Relaxed structures from a DFT study of these cases:
- a 2-atom Rh cluster on Ta(110)
- a single Rh adatom on Ta(110)
- a 3-atom Rh cluster on Ta(110)
- a 4-atom Rh cluster on Ta(110)
- a 5-atom Rh cluster on Ta(110)
- a 6-atom Rh cluster on Ta(110)

They can include metastable forms and reference structures, such as a clean host or a free molecule. Learned potentials proposed many of the starting structures, and made any amorphous part.

A slab (Rh6Ta96), relaxed in PBEsol with the first 48 atoms held:
102
Lattice="11.3674 -8.038 0 7.5783 10.7173 0 0 0 25.4016" pbc="T T F"
Ta 7.579 -5.358 1.992
Ta 10.42 -5.358 1.992
Ta 3.789 -2.68 1.992
Ta 6.631 -2.68 1.992
Ta 9.473 -2.68 1.992
Ta 12.314 -2.68 1.992
Ta 0 0 1.992
Ta 2.842 0 1.992
Ta 5.684 0 1.992
Ta 8.526 0 1.992
Ta 11.367 0 1.992
Ta 14.209 0 1.992
Ta 1.895 2.68 1.992
Ta 4.737 2.68 1.992
Ta 7.579 2.68 1.992
Ta 10.42 2.68 1.992
Ta 13.262 2.68 1.992
Ta 16.104 2.68 1.992
Ta 3.789 5.358 1.992
Ta 6.631 5.358 1.992
Ta 9.473 5.358 1.992
Ta 12.314 5.358 1.992
Ta 5.684 8.038 1.992
Ta 8.526 8.038 1.992
Ta 9.473 -6.698 4.312
Ta 5.684 -4.019 4.312
Ta 8.526 -4.019 4.312
Ta 11.367 -4.019 4.312
Ta 1.895 -1.34 4.312
Ta 4.737 -1.34 4.312
Ta 7.579 -1.34 4.312
Ta 10.42 -1.34 4.312
Ta 13.262 -1.34 4.312
Ta 0.947 1.34 4.312
Ta 3.789 1.34 4.312
Ta 6.631 1.34 4.312
Ta 9.473 1.34 4.312
Ta 12.314 1.34 4.312
Ta 15.156 1.34 4.312
Ta 2.842 4.019 4.312
Ta 5.684 4.019 4.312
Ta 8.526 4.019 4.312
Ta 11.367 4.019 4.312
Ta 14.209 4.019 4.312
Ta 4.737 6.698 4.312
Ta 7.579 6.698 4.312
Ta 10.42 6.698 4.312
Ta 6.631 9.378 4.312
Ta 10.394 -5.377 6.623
Ta 13.256 -5.354 6.645
Ta 3.788 -2.679 6.604
Ta 6.632 -2.68 6.604
Ta 9.474 -2.684 6.596
Ta 12.314 -2.678 6.589
Ta 15.137 -2.704 6.596
Ta 0.027 0.018 6.623
Ta 2.87 0.019 6.622
Ta 5.706 0.017 6.613
Ta 8.546 0.014 6.606
Ta 11.385 0.022 6.602
Ta 14.229 0.025 6.595
Ta 4.729 2.677 6.63
Ta 7.576 2.677 6.623
Ta 10.423 2.681 6.623
Ta 13.269 2.682 6.63
Ta 16.11 2.675 6.644
Ta 6.614 5.337 6.602
Ta 9.452 5.345 6.606
Ta 12.292 5.341 6.614
Ta 15.129 5.34 6.622
Ta 5.684 8.037 6.589
Ta 8.525 8.043 6.596
Ta 9.432 1.339 8.85
Ta 8.567 4.019 8.849
Ta 8.499 -4.045 8.897
Ta 11.355 -4.044 8.885
Ta 14.192 -3.991 8.937
Ta 1.922 -1.314 8.897
Ta 4.769 -1.312 8.904
Ta 7.616 -1.308 8.904
Ta 10.463 -1.322 8.893
Ta 13.278 -1.288 8.853
Ta 0.958 1.341 8.887
Ta 6.598 1.348 8.867
Ta 15.174 1.312 8.937
Ta 3.775 1.356 8.881
Ta 12.287 1.365 8.853
Ta 18.011 1.364 8.885
Ta 5.712 3.994 8.853
Ta 11.401 4.011 8.867
Ta 14.224 4.002 8.881
Ta 17.04 4.017 8.887
Ta 4.721 6.646 8.854
Ta 7.535 6.681 8.893
Ta 10.382 6.667 8.905
Ta 13.229 6.671 8.904
Rh 3.78 -2.673 10.704
Rh 6.64 -2.685 10.704
Rh 9.474 -2.68 10.698
Rh 12.348 -2.654 10.665
Rh 17.018 -0.025 10.665
Rh 8.524 8.039 10.698

A slab (Rh6Ta96), relaxed in RPBE with the first 48 atoms held:
102
Lattice="11.5673 -8.1793 0 7.7115 10.9058 0 0 0 25.8483" pbc="T T F"
Ta 7.712 -5.453 2.027
Ta 10.603 -5.452 2.027
Ta 3.856 -2.727 2.027
Ta 6.748 -2.727 2.027
Ta 9.64 -2.727 2.027
Ta 12.531 -2.727 2.027
Ta 0 0 2.027
Ta 2.892 0 2.027
Ta 5.784 0 2.027
Ta 8.676 0 2.027
Ta 11.567 0 2.027
Ta 14.459 0 2.027
Ta 1.928 2.727 2.027
Ta 4.82 2.727 2.027
Ta 7.712 2.727 2.027
Ta 10.603 2.727 2.027
Ta 13.495 2.727 2.027
Ta 16.387 2.727 2.027
Ta 3.856 5.452 2.027
Ta 6.748 5.452 2.027
Ta 9.64 5.452 2.027
Ta 12.531 5.452 2.027
Ta 5.784 8.179 2.027
Ta 8.676 8.179 2.027
Ta 9.64 -6.816 4.388
Ta 5.784 -4.09 4.388
Ta 8.676 -4.09 4.388
Ta 11.567 -4.09 4.388
Ta 1.928 -1.363 4.388
Ta 4.82 -1.363 4.388
Ta 7.712 -1.363 4.388
Ta 10.603 -1.363 4.388
Ta 13.495 -1.363 4.388
Ta 0.964 1.363 4.388
Ta 3.856 1.363 4.388
Ta 6.748 1.363 4.388
Ta 9.64 1.363 4.388
Ta 12.531 1.363 4.388
Ta 15.423 1.363 4.388
Ta 2.892 4.09 4.388
Ta 5.784 4.09 4.388
Ta 8.676 4.09 4.388
Ta 11.567 4.09 4.388
Ta 14.459 4.09 4.388
Ta 4.82 6.816 4.388
Ta 7.712 6.816 4.388
Ta 10.603 6.816 4.388
Ta 6.748 9.542 4.388
Ta 10.598 -5.468 6.744
Ta 13.484 -5.451 6.718
Ta 7.707 -5.43 6.734
Ta 3.872 -2.704 6.7
Ta 6.761 -2.709 6.72
Ta 9.643 -2.739 6.727
Ta 12.534 -2.727 6.715
Ta 15.421 -2.71 6.732
Ta 2.897 0.02 6.726
Ta 5.803 0.031 6.688
Ta 8.684 -0.015 6.717
Ta 11.562 -0.018 6.702
Ta 4.804 2.74 6.722
Ta 7.69 2.695 6.692
Ta 10.595 2.707 6.743
Ta 13.487 2.738 6.736
Ta 6.733 5.446 6.726
Ta 9.631 5.426 6.711
Ta 14.467 0.016 6.763
Ta 16.382 2.728 6.77
Ta 12.517 5.466 6.762
Ta 5.796 8.186 6.776
Ta 8.687 8.17 6.753
Ta 7.714 10.887 6.774
Ta 12.499 -6.777 9.003
Ta 8.711 -4.124 9.015
Ta 11.581 -4.064 8.977
Ta 14.449 -4.094 8.98
Ta 7.763 -1.384 8.998
Ta 10.61 -1.362 8.979
Ta 13.507 -1.404 8.995
Ta 16.358 -1.312 9.023
Ta 4.899 -1.24 8.96
Ta 9.627 1.31 9.008
Ta 12.526 1.296 9.013
Ta 3.828 1.414 9.005
Ta 6.743 1.362 8.985
Ta 8.58 3.973 8.96
Ta 5.714 4.11 8.996
Ta 17.369 4.052 9.027
Ta 5.842 -4.027 9.082
Ta 1.951 -1.277 9.069
Ta 15.404 1.412 9.109
Ta 11.553 4.013 9.137
Ta 14.497 4.129 9.071
Ta 7.654 6.768 9.071
Ta 10.616 6.836 9.098
Ta 6.767 9.509 9.132
Rh 9.632 5.265 10.824
Rh 4.016 -2.607 10.853
Rh 13.401 2.776 10.856
Rh 8.894 8.029 10.89
Rh 12.423 5.581 10.977
Rh 10.605 6.816 12.634

A slab (Rh6Ta96), relaxed in PBEsol with the first 48 atoms held:
102
Lattice="11.3674 -8.038 0 7.5783 10.7173 0 0 0 25.4016" pbc="T T F"
Ta 7.579 -5.358 1.992
Ta 10.42 -5.358 1.992
Ta 3.789 -2.68 1.992
Ta 6.631 -2.68 1.992
Ta 9.473 -2.68 1.992
Ta 12.314 -2.68 1.992
Ta 0 0 1.992
Ta 2.842 0 1.992
Ta 5.684 0 1.992
Ta 8.526 0 1.992
Ta 11.367 0 1.992
Ta 14.209 0 1.992
Ta 1.895 2.68 1.992
Ta 4.737 2.68 1.992
Ta 7.579 2.68 1.992
Ta 10.42 2.68 1.992
Ta 13.262 2.68 1.992
Ta 16.104 2.68 1.992
Ta 3.789 5.358 1.992
Ta 6.631 5.358 1.992
Ta 9.473 5.358 1.992
Ta 12.314 5.358 1.992
Ta 5.684 8.038 1.992
Ta 8.526 8.038 1.992
Ta 9.473 -6.698 4.312
Ta 5.684 -4.019 4.312
Ta 8.526 -4.019 4.312
Ta 11.367 -4.019 4.312
Ta 1.895 -1.34 4.312
Ta 4.737 -1.34 4.312
Ta 7.579 -1.34 4.312
Ta 10.42 -1.34 4.312
Ta 13.262 -1.34 4.312
Ta 0.947 1.34 4.312
Ta 3.789 1.34 4.312
Ta 6.631 1.34 4.312
Ta 9.473 1.34 4.312
Ta 12.314 1.34 4.312
Ta 15.156 1.34 4.312
Ta 2.842 4.019 4.312
Ta 5.684 4.019 4.312
Ta 8.526 4.019 4.312
Ta 11.367 4.019 4.312
Ta 14.209 4.019 4.312
Ta 4.737 6.698 4.312
Ta 7.579 6.698 4.312
Ta 10.42 6.698 4.312
Ta 6.631 9.378 4.312
Ta 10.415 -5.373 6.623
Ta 13.251 -5.357 6.598
Ta 7.576 -5.338 6.618
Ta 3.806 -2.656 6.58
Ta 6.646 -2.666 6.603
Ta 9.477 -2.69 6.607
Ta 12.318 -2.678 6.597
Ta 15.154 -2.664 6.612
Ta 2.844 0.018 6.61
Ta 5.702 0.029 6.575
Ta 8.534 -0.013 6.6
Ta 11.363 -0.017 6.587
Ta 14.219 0.016 6.642
Ta 7.556 2.65 6.578
Ta 4.721 2.691 6.603
Ta 10.412 2.66 6.62
Ta 13.257 2.689 6.62
Ta 9.463 5.331 6.593
Ta 6.614 5.357 6.61
Ta 12.304 5.37 6.642
Ta 8.533 8.031 6.637
Ta 16.101 2.68 6.656
Ta 5.693 8.048 6.661
Ta 7.579 10.7 6.655
Ta 11.38 -3.994 8.826
Ta 14.2 -4.024 8.83
Ta 7.626 -1.358 8.848
Ta 13.275 -1.378 8.846
Ta 10.425 -1.34 8.831
Ta 4.816 -1.22 8.806
Ta 6.627 1.338 8.842
Ta 8.424 3.904 8.807
Ta 5.614 4.04 8.846
Ta 12.282 -6.659 8.854
Ta 5.749 -3.959 8.929
Ta 8.567 -4.048 8.866
Ta 16.069 -1.291 8.876
Ta 1.915 -1.25 8.917
Ta 9.463 1.296 8.857
Ta 12.311 1.269 8.865
Ta 3.763 1.388 8.854
Ta 17.074 3.987 8.88
Ta 14.251 4.06 8.92
Ta 7.512 6.654 8.92
Ta 10.434 6.719 8.924
Ta 15.134 1.387 8.96
Ta 11.341 3.936 8.977
Ta 6.652 9.348 8.985
Rh 9.463 5.187 10.633
Rh 3.942 -2.573 10.664
Rh 13.125 2.773 10.67
Rh 8.772 7.867 10.709
Rh 12.178 5.487 10.789
Rh 10.434 6.689 12.403
